Relaxed point defects in Cd4TeSeS2 (I-42m)

Each is one defect in a periodic cell, named by the atoms that it adds and removes. Nearby atoms may have rearranged, and its site needn't be the most stable one. Unless it was free, the lattice is the bulk crystal's, which may come from another functional.

One Se vacancy (Cd48S24Se11Te12, charge -2), relaxed in r2SCAN+rVV10:
95
Lattice="-9.1346 -9.1346 -6.0521 9.1346 -9.1346 -6.0521 6.0898 -6.0898 12.1041" pbc="T T T"
Cd -1.578 -16.683 -10.463
S -0.004 -15.195 -9.114
Cd 0.963 -17.306 -7.71
Cd -1.467 -13.7 -7.659
Cd 4.457 -13.783 -7.639
Te 2.76 -15.479 -6.199
Se -5.975 -12.265 -6.066
Se 5.998 -12.254 -6.106
Se -0.004 -12.172 -6.051
Te 3.04 -9.144 -6.055
Te 2.76 -21.026 -5.915
Te -2.765 -15.472 -5.92
Cd -4.463 -13.777 -4.469
Cd 0.95 -19.191 -4.424
Cd -0.96 -17.273 -4.412
Cd 4.553 -16.726 -4.449
Cd 1.5 -13.682 -4.448
Cd 7.573 -13.595 -4.443
Cd -7.458 -10.787 -4.433
Cd -1.475 -10.729 -4.401
Cd 4.651 -10.721 -4.41
Cd -4.647 -7.561 -4.432
Cd 1.499 -7.54 -4.381
S 6.065 -15.167 -3.067
S 9.166 -12.198 -3.079
S -6.06 -9.147 -3.066
S 6.077 -9.132 -3.061
S 3.054 -18.207 -3.017
S 0.011 -15.16 -3
S -3.067 -12.174 -3.002
S 3.062 -12.2 -3.033
S 0.007 -9.143 -3.025
S -3.08 -6.103 -3.007
S 3.098 -6.073 -3.013
Cd 4.477 -19.793 -1.667
Cd 7.665 -16.61 -1.68
Cd 8.193 -10.094 -1.653
Cd 1.6 -4.485 -1.661
Cd 1.661 -16.567 -1.649
Cd -1.569 -13.757 -1.629
Cd 4.661 -13.602 -1.565
Cd -4.588 -10.629 -1.612
Cd 1.62 -10.597 -1.644
Cd -1.62 -7.722 -1.644
Cd 4.608 -7.637 -1.62
Te 6.361 -11.877 -0.148
Se 3.06 -21.305 -0.025
Te 0.017 -18.173 -0.005
Te 6.121 -18.238 -0.029
Se 9.136 -15.18 -0.019
Se -3.142 -15.1 0.038
Se 3.147 -15.12 0.015
Te 0.002 -12.142 0.031
Se -3.087 -9.129 0.012
Se 3.068 -9.102 -0.015
Te -0.008 -6.095 -0.046
Te -0.002 -0.064 0
Cd 7.665 -19.866 1.629
Cd 1.593 -19.834 1.591
Cd 4.512 -16.701 1.646
Cd -1.649 -16.61 1.611
Cd 7.659 -13.657 1.578
Cd 4.596 -10.565 1.591
Cd 1.619 -7.627 1.631
Cd 10.53 -16.666 1.663
Cd 1.608 -13.738 1.657
Cd -1.597 -10.544 1.665
S 3.065 -18.286 3.039
S 9.098 -18.271 3.045
S -0.003 -15.202 3.023
S 6.097 -15.166 2.974
S 12.147 -15.197 3.011
S -3.072 -12.155 3.017
S 9.115 -12.167 3.044
S 3.104 -12.135 3
S 0.021 -9.091 3.023
S 3.07 -6.049 3.039
S 6.07 -9.102 3.064
Cd 1.47 -16.795 4.394
Cd 7.5 -16.771 4.394
Cd -1.513 -13.638 4.412
Cd 4.694 -13.578 4.417
Cd 10.684 -13.6 4.4
Cd 1.493 -10.7 4.393
Cd 7.564 -10.679 4.412
Cd 4.644 -7.537 4.43
Cd 1.505 -4.541 4.427
Te 3.081 -15.197 6.018
Se 0.004 -12.169 6.009
Se 6.122 -12.141 6.106
Te 3.028 -9.108 6.091
Cd 4.45 -4.451 7.645
Cd 4.602 -10.721 7.732
S 6.083 -9.108 9.08
Cd 4.426 -7.688 10.458
